Relaxed structures: amorphous Si54B35Mg11 oxynitride with 50% N

A learned potential made each cell by melting and quenching, and DFT then relaxed it at 0 K.

A cell of the glass, with its volume free (B15Mg4N29O29Si23), relaxed in r2SCAN+rVV10:
100
Lattice="10.618 0 0 0 10.618 0 0 0 10.618" pbc="T T T"
O 5.04 3.74 0.416
O 10.16 4.745 0.532
N 6.639 9.596 0.539
O 3.191 1.256 0.687
Si 6.462 0.676 0.979
N 4.545 8.206 0.982
Si 6.21 4.614 1.119
N 8.06 1.222 1.231
B 5.939 8.498 1.227
Si 9.276 10.566 1.158
O 7.429 3.585 1.348
N 0.09 0.496 1.71
Mg 4.08 2.619 1.749
B 8.294 2.59 1.669
Mg 2.07 0.168 1.978
Si 10.167 4.5 2.113
O 8.818 9.284 2.13
O 5.551 1.24 2.192
N 6.567 7.754 2.298
N 9.47 2.972 2.424
B 4.074 8.413 2.403
N 5.654 5.322 2.599
O 9.424 5.85 2.65
O 1.055 4.45 2.714
B 5.575 6.734 2.784
Si 10.326 1.571 2.925
N 3.692 9.664 2.85
Si 7.756 8.644 3.148
O 0.434 8.017 3.273
N 4.381 7.323 3.369
N 3.46 3.567 3.531
N 1.298 1.867 3.588
Si 9.948 6.885 3.764
Mg 5.305 0.38 3.888
Si 1.767 3.523 3.868
Si 4.79 4.539 3.945
O 7.078 9.988 3.907
O 9.274 0.943 4.123
N 1.52 10.095 4.051
B 0.685 8.947 4.261
N 8.605 7.798 4.362
Si 3.154 9.606 4.475
B 1.326 0.795 4.588
O 6.112 3.766 4.632
B 3.804 7.012 4.667
Si 7.996 0.365 4.924
O 0.028 6.032 4.933
N 4.24 5.684 5.187
O 3.987 0.103 5.258
O 6.755 1.389 5.301
N 0.651 3.753 5.321
N 2.94 8.042 5.288
B 10.396 4.893 5.643
N 0.239 8.703 5.628
Si 9.191 8.493 5.843
O 1.06 1.017 5.889
Si 6.213 2.849 5.984
O 8.443 9.94 6.093
Si 0.475 2.428 6.415
N 4.495 3.094 6.431
Si 1.661 8.22 6.487
Si 3.986 4.789 6.62
N 9.272 4.925 6.63
O 9.503 2.26 6.758
O 2.459 4.708 7.045
O 8.92 7.44 7.035
B 8.623 6.103 7.213
N 7.007 3.15 7.428
O 1.274 6.94 7.358
B 4.039 2.342 7.476
Si 8.656 3.486 7.477
O 2.1 9.384 7.526
N 1.323 2.74 7.851
B 1.666 4.149 8
O 4.7 5.338 7.997
O 7.616 5.867 8.134
B 2.355 10.12 8.618
N 3.958 1.931 8.688
B 4.38 6.492 8.71
O 1.517 0.545 8.999
B 1.169 1.868 9.021
O 9.182 3.64 9.021
N 1.113 4.938 9.042
Si 1.469 6.648 8.969
N 5.422 7.436 9.066
Mg 5.771 3.056 9.221
N 3.142 6.979 9.285
Si 6.931 6.688 9.376
N 3.553 9.869 9.463
Si 10.562 3.956 9.826
N 0.483 7.669 9.839
Si 9.668 8.331 9.833
N 8.039 7.857 9.862
Si 4.117 8.286 9.938
Si 4.022 0.84 9.986
O 0.637 2.481 10.13
O 5.67 1.174 10.229
N 9.081 9.889 10.222
B 7.774 9.185 10.383
O 6.735 5.621 10.587

A cell of the glass, with its volume free (B14Mg5N28O28Si22), relaxed in r2SCAN+rVV10:
97
Lattice="10.6051 0 0 0 10.6051 0 0 0 10.6051" pbc="T T T"
N 7.71 3.894 0.034
N 3.56 0.683 0.125
Si 5.142 1.049 0.408
O 2.252 3.51 0.432
B 7.276 9.788 0.378
Si 6.17 3.297 0.492
Si 0.285 6.707 0.587
N 5.917 10.106 0.758
O 8.383 10.403 0.839
O 5.423 4.729 0.865
O 3.104 5.925 0.942
O 1.042 8.107 0.919
N 5.296 7.438 0.969
Mg 0.513 3.72 1.249
Si 4.61 5.961 1.522
N 5.556 2.181 1.688
Si 5.059 8.963 1.727
O 10.601 5.782 1.886
B 0.809 8.777 2.068
O 3.511 9.407 2.087
O 0.013 9.867 2.126
Si 9.161 10.545 2.248
O 9.438 1.442 2.772
O 0.792 3.097 3.192
N 4.508 6.096 3.221
O 1.201 8.136 3.238
Si 4.894 2.316 3.254
O 3.498 3.193 3.323
O 8.203 9.75 3.287
B 3.289 5.696 3.529
N 5.441 9.08 3.455
Si 3.883 9.947 3.619
O 4.298 0.885 3.772
Mg 0.328 6.346 3.782
Si 10.384 1.998 4
Si 2.134 3.604 4.055
N 2.118 5.316 4.051
Si 6.949 9.367 4.247
N 6.052 2.943 4.313
O 0.857 0.799 4.398
B 1.658 8.519 4.517
O 9.206 6.308 4.575
N 2.543 9.674 4.63
B 6.178 4.166 4.804
Mg 5.515 6.9 4.937
B 8.267 7.081 4.851
N 7.284 7.948 5.074
B 1.801 0.218 5.221
N 9.513 2.642 5.247
O 6.732 0.046 5.257
O 6.475 5.267 5.317
Mg 7.487 1.993 5.496
O 1.846 3.06 5.529
N 1.19 7.634 5.512
Mg 2.663 6.231 5.953
O 4.177 7.486 6.228
B 9.791 1.993 6.482
O 3.735 4.81 6.451
N 1.979 0.624 6.595
O 9.027 0.79 6.566
Si 6.237 0.075 6.863
O 4.767 9.983 6.911
Si 1.733 2.296 6.958
Si 0.862 7.988 7.127
N 6.371 1.645 7.302
Si 4.114 8.567 7.424
N 0.109 2.342 7.569
O 0.237 6.548 7.623
N 10.56 9.379 7.57
N 7.422 9.648 7.701
Si 9.072 10.265 7.757
Si 3.937 4.124 7.852
N 2.402 8.711 7.864
Si 1.515 10.201 7.909
O 2.885 2.841 7.95
O 5.47 3.71 8.144
B 5.916 2.398 8.403
B 6.718 8.906 8.65
N 5.384 8.271 8.669
N 9.067 4.673 9.018
Si 10.279 5.875 9.004
O 9.297 0.554 9.079
O 3.498 5.103 9.096
Si 10.502 1.669 9.202
N 1.343 0.639 9.306
B 7.835 5.022 9.737
N 7.248 6.328 9.721
N 5.851 2.098 9.85
B 9.03 3.557 10.047
N 1.01 5.673 10.031
Si 5.981 7.431 10.04
B 8.247 7.361 9.969
N 7.383 8.615 10.042
B 2.468 0.773 10.091
N 9.619 7.13 10.074
N 10.065 2.698 10.432
Si 2.508 4.921 10.377

A cell of the glass, with its volume free (B14Mg5N28O28Si22), relaxed in r2SCAN+rVV10:
97
Lattice="10.3263 0 0 0 10.3263 0 0 0 10.3263" pbc="T T T"
Si 1.46 8.575 0.095
N 0.525 2.169 0.325
B 4.663 2.283 0.326
Si 0.638 5.734 0.334
N 5.873 5.944 0.371
Si 4.105 9.025 0.398
O 5.924 1.522 0.462
B 5.218 7.199 0.516
B 9.854 1.233 0.601
N 1.68 6.991 0.758
Si 1.126 3.485 1.104
N 4.67 3.512 1.071
N 4.008 7.534 1.225
O 7.463 4.102 1.41
B 2.96 6.579 1.398
O 1.26 9.48 1.397
Si 5.912 4.668 1.504
O 4.413 10.145 1.528
B 3.407 4.008 1.632
N 10.237 4.704 1.645
O 7.196 9.88 1.573
Si 5.861 0.46 1.765
N 9.661 0.62 1.861
O 2.417 3.044 1.947
N 3.173 5.335 2.03
O 9.108 8.456 2.166
Si 8.779 4.132 2.356
B 7.82 8.924 2.355
Si 0.051 9.485 2.442
B 9.167 1.261 2.983
N 8.985 2.633 3.14
O 5.847 5.142 3.119
O 5.759 1.141 3.21
O 7.097 8.405 3.383
Mg 3.434 4.803 3.926
N 0.839 9.087 3.918
O 8.877 0.356 3.995
O 4.083 3.047 3.979
N 8.359 4.643 4.066
O 3.311 0.406 4.156
Si 4.475 1.553 4.175
B 8.444 3.119 4.391
Si 6.769 5.193 4.498
B 0.387 7.897 4.665
Si 2.348 9.553 4.727
Mg 0.063 5.373 4.776
Si 7.585 8.097 4.904
O 3.376 8.264 4.893
N 9.269 7.502 5.036
N 1.754 4.141 5.147
N 1.337 6.928 5.133
B 1.381 2.844 5.222
N 6.579 6.74 5.339
B 2.747 7.099 5.283
N 0.924 1.652 5.372
Si 8.484 0.747 5.523
N 8.105 2.404 5.536
O 5.191 1.557 5.675
N 3.657 5.981 5.801
N 6.02 4.395 5.88
N 7.452 9.554 5.891
O 1.815 9.719 6.274
Si 5.362 5.988 6.359
B 9.421 6.996 6.437
Si 2.718 4.644 6.502
Si 5.313 2.942 6.591
Si 0.866 0.641 6.706
O 9.643 5.61 6.653
N 9.487 0.324 6.875
Mg 5.742 0.094 7.011
O 3.822 3.528 7.018
Mg 7.952 3.542 7.285
Si 8.446 9.373 7.397
N 9.319 7.877 7.527
O 1.719 5.099 7.668
O 4.089 0.355 7.81
O 6.296 2.312 7.762
O 5.431 6.273 7.942
Si 0.117 4.935 8.008
N 9.88 3.372 8.108
N 1.417 1.156 8.267
N 7.193 9.696 8.529
O 7.415 4.685 8.711
B 9.883 7.494 8.819
Si 2.976 0.617 8.887
Si 0.15 2.091 8.971
Si 6.608 5.953 9.117
N 10.121 6.132 9.224
O 7.454 7.36 9.175
Mg 7.179 1.271 9.279
B 6.734 8.551 9.267
O 0.079 8.55 9.547
O 9.149 1.112 9.682
N 2.787 9.4 9.723
O 3.624 1.773 9.951
N 5.559 8.421 10.068
O 1.584 4.463 10.197

A cell of the glass, with its volume free (B15Mg4N29O29Si23), relaxed in r2SCAN+rVV10:
100
Lattice="10.5476 0 0 0 10.5476 0 0 0 10.5476" pbc="T T T"
N 2.998 7.754 0.025
O 8.517 6.229 0.148
O 0.158 4.726 0.198
N 6.484 4.872 0.306
N 4.018 5.222 0.303
O 9.094 2.452 0.472
B 6.265 8.313 0.462
O 0.192 7.294 0.814
Si 9.929 5.914 0.932
B 4.03 8.314 0.884
N 1.348 9.486 0.86
Si 2.637 0.012 1.096
N 5.334 7.527 1.083
Si 10.332 8.864 1.072
Si 5.36 5.799 1.303
N 3.993 9.593 1.458
B 9.244 1.796 1.658
N 10.511 1.394 2.258
O 2.626 1.001 2.41
N 8.162 1.13 2.436
N 1.729 3.665 2.626
N 9.85 5.561 2.57
N 9.517 9.149 2.556
Si 1.423 2.027 2.944
N 5.394 5.266 2.934
O 6.092 2.944 2.977
Si 9.564 0.226 3.138
Mg 3.764 3.907 3.196
B 6.458 4.279 3.161
B 8.491 5.756 3.174
N 7.791 6.945 3.343
Si 0.609 4.735 3.355
Mg 4.17 9.84 3.42
Si 7.051 1.746 3.539
N 7.829 4.498 3.572
Si 8.73 8.234 3.869
O 1.655 5.735 4.205
B 8.716 3.658 4.308
Mg 5.946 6.853 4.38
N 6.005 0.775 4.506
N 10.109 3.879 4.512
O 7.51 9.101 4.628
N 9.747 0.139 4.74
N 1.562 1.868 4.677
O 8.118 2.426 4.775
O 4.482 8.315 4.76
B 4.633 1.327 4.939
N 4.04 2.596 4.883
O 9.737 7.682 5.027
O 3.85 0.166 5.288
B 2.657 2.683 5.253
Si 0.54 2.93 5.544
Si 6.88 10.206 5.622
Si 9.124 1.192 5.764
Si 1.989 5.462 5.797
N 1.924 3.765 6.08
O 3.584 5.777 6.086
Si 4.318 9.306 6.059
O 1.122 8.941 6.283
Si 10.54 7.757 6.429
O 6.117 5.923 6.506
O 10.061 2.221 6.592
O 0.902 6.372 6.58
O 5.831 9.485 6.624
N 7.917 0.519 6.695
O 8.046 4.462 6.913
Si 4.663 5.616 7.299
B 7.181 5.426 7.382
O 3.402 9.184 7.372
Si 1.813 9.426 7.653
O 5.863 1.558 7.753
N 9.609 8.182 7.799
O 1.375 0.425 7.981
O 3.344 1.929 7.968
B 8.836 3.905 7.957
Si 7.429 1.338 8.104
N 4.903 4.199 8.231
O 10.038 4.507 8.247
Si 4.755 2.507 8.399
O 4.198 6.654 8.461
N 8.283 2.765 8.646
N 7.27 5.893 8.69
Si 2.1 1.521 8.918
B 10.284 8.722 8.927
Mg 8.186 7.619 9.049
N 1.214 8.588 9.019
O 1.957 5.432 9.072
O 1.219 2.825 9.25
Si 0.737 4.366 9.292
N 7.963 0.682 9.606
Si 3.207 6.271 9.731
B 8.551 1.996 9.862
O 4.999 2.598 10.042
Si 5.136 4.231 9.983
B 7.453 5.549 10.033
N 9.493 9.226 10.117
B 8.162 9.879 10.056
O 2.701 0.907 10.282
B 1.837 8.575 10.323
N 7.055 8.993 10.25

A cell of the glass, with its volume free (B14Mg5N28O28Si22), relaxed in r2SCAN+rVV10:
97
Lattice="10.5905 0 0 0 10.5905 0 0 0 10.5905" pbc="T T T"
Si 1.261 3.179 0.141
O 4.879 7.957 0.184
B 7.878 5.151 0.518
O 0.889 6.788 0.477
O 9.272 9.467 0.63
O 7.196 3.899 0.665
N 2.055 1.939 0.825
Si 10.365 5.667 1.019
Si 8.061 2.597 1.106
N 7.25 6.372 1.082
B 2.348 4.769 1.185
O 0.61 0.093 1.308
N 0.96 4.419 1.286
Mg 5.387 7.052 1.84
B 10.103 9.84 1.761
O 7.258 1.462 1.963
O 9.274 3.148 2.047
B 8.209 6.88 2.046
O 3.217 5.232 2.099
Si 1.464 1.2 2.189
N 9.545 6.285 2.368
O 0.202 8.741 2.428
O 9.344 0.014 2.724
O 2.789 0.488 2.825
N 8.222 8.104 2.846
Si 7.988 0.647 3.245
Si 9.826 7.751 3.242
N 3.47 7.565 3.285
N 0.614 1.947 3.547
B 7.123 8.665 3.523
Si 9.685 2.813 3.556
Si 2.954 5.899 3.607
N 6.029 7.794 3.595
B 2.16 7.973 3.776
N 1.435 6.674 3.918
N 7.107 10.073 4.101
O 8.494 1.902 4.217
Si 4.648 8.242 4.322
Si 3.085 10.537 4.31
O 9.847 4.126 4.499
N 1.96 9.205 4.518
N 4.623 9.981 4.517
N 3.58 5.051 4.902
N 10.221 7.808 4.99
B 0.582 6.658 5.062
B 6.009 10.069 5.058
Si 0.952 1.545 5.17
O 2.613 1.275 5.259
Si 0.56 9.165 5.505
N 0.153 0.242 5.923
Mg 2.957 3.371 6.037
Si 10.35 4.286 6.042
N 4.447 7.683 5.956
O 0.868 2.945 6.085
N 0.731 5.694 6.164
Si 4.106 6.028 6.199
N 6.07 9.642 6.442
O 5.39 5.218 6.795
B 5.039 8.625 6.871
O 0.979 8.911 7.117
N 9.141 4.35 7.182
B 1.56 6.001 7.345
O 2.918 6.031 7.35
B 8.39 3.271 7.607
Si 0.629 10.449 7.574
O 8.893 1.988 7.827
O 1.86 0.882 8.001
N 6.932 3.315 8.009
N 2.964 3.065 8.089
Si 6.426 9.791 8.135
Si 6.168 4.914 8.17
N 5.008 8.729 8.314
B 6.492 2.081 8.362
B 1.824 2.252 8.375
Mg 9.259 5.891 8.622
O 7.185 6.045 8.635
O 0.943 6.218 8.552
N 5.968 0.871 8.692
N 10.216 0.031 8.945
N 7.658 9.168 9.043
Si 9.784 1.69 9.17
N 0.639 2.68 9.197
O 10.077 7.986 9.225
O 4.984 4.714 9.271
Si 3.862 3.571 9.409
Si 1.049 7.516 9.64
Si 9.212 9.343 9.639
B 4.832 0.987 9.664
N 2.294 8.651 9.656
Si 3.978 8.783 9.701
Mg 6.688 7.501 9.914
O 4.588 2.264 10.086
O 4.072 10.505 10.055
Mg 1.919 0.035 10.372
O 8.807 1.891 10.426
O 2.764 4.263 10.475
N 9.195 5.16 10.514

A cell of the glass, with its volume free (B15Mg4N29O29Si23), relaxed in r2SCAN+rVV10:
100
Lattice="10.6919 0 0 0 10.6919 0 0 0 10.6919" pbc="T T T"
O 10.415 2 0.1
N 6.386 0.585 0.238
N 4.617 6.563 0.2
O 8.969 10.457 0.188
O 9.994 5.291 0.313
N 4.235 3.605 0.461
N 1.326 9.348 0.461
B 0.132 8.8 0.786
N 1.745 6.889 0.884
B 2.194 8.253 0.898
Si 9.42 1.101 1.021
Si 0.099 6.385 1.2
B 6.792 1.465 1.303
O 8.062 1.979 1.334
N 9.961 7.884 1.273
O 3.49 8.55 1.34
Mg 7.959 8.068 1.414
Si 4.378 7.18 1.748
B 2.09 6.1 2.039
Mg 3.94 2.873 2.286
N 5.919 1.873 2.413
N 0.837 5.481 2.472
N 9.908 0.549 2.563
O 5.988 4.285 2.572
N 5.989 7.236 2.569
O 5.408 9.818 2.679
N 3.345 6.192 2.758
N 2.059 2.958 3.037
O 8.25 5.384 3.026
B 6.489 3.056 3.07
Si 6.629 5.719 3.127
N 7.904 9.068 3.283
Si 5.236 0.579 3.392
Si 1.019 4.175 3.535
Si 6.283 8.739 3.552
N 3.701 0.993 3.678
Si 9.128 10.098 3.698
N 10.153 3.347 3.778
Si 10.268 1.608 3.909
Si 2.263 1.605 3.989
Si 8.697 4.164 4.077
N 7.421 2.991 4.161
N 1.832 7.861 4.331
Si 2.726 6.457 4.411
B 0.731 8.503 4.369
O 10.325 9.188 4.434
O 6.406 5.676 4.696
N 6.215 0.508 4.82
N 0.924 1.047 4.754
N 9.006 0.767 4.916
N 1.827 5.001 4.861
Si 7.48 1.558 5.19
N 5.532 8.825 5.163
O 8.873 4.858 5.548
N 4.097 6.693 5.473
O 4.268 4.106 5.594
Si 5.216 5.417 5.739
B 5.701 10.172 5.719
B 4.427 8.087 5.772
Si 2.662 4.172 6.088
B 9.122 5.964 6.168
Mg 10.584 0.658 6.44
O 2.385 2.611 6.458
O 3.607 8.702 6.687
O 7.397 1.938 6.761
N 9.445 7.008 6.836
O 6.211 5.135 7.006
O 5.301 10.512 6.986
O 1.154 7.059 7.293
N 2.495 5.03 7.556
B 10.556 6.843 7.705
Si 3.936 9.933 7.702
Si 2.077 1.85 7.938
B 2.227 6.432 7.877
N 2.75 0.314 8.11
N 0.377 1.684 8.094
Si 7.29 1.484 8.306
O 5.591 7.143 8.413
Si 6.088 5.58 8.53
B 3.218 4.296 8.552
O 7.565 10.58 8.593
O 2.922 7.086 8.846
O 5.775 1.78 8.918
O 4.418 4.886 8.939
O 10.277 4.088 8.987
O 10.372 6.458 9.024
O 8.489 2.243 9.058
N 2.88 2.996 9.057
Si 10.1 2.481 9.213
O 4.235 9.197 9.251
Si 4.379 7.521 9.435
B 10.163 5.264 9.645
N 6.687 4.965 9.93
B 5.387 1.203 10.108
Mg 2.741 10.409 10.118
B 3.666 2.702 10.233
Si 7.494 10.131 10.178
O 4.022 1.299 10.502
Si 5.112 4.89 10.542
O 7.107 8.649 10.521
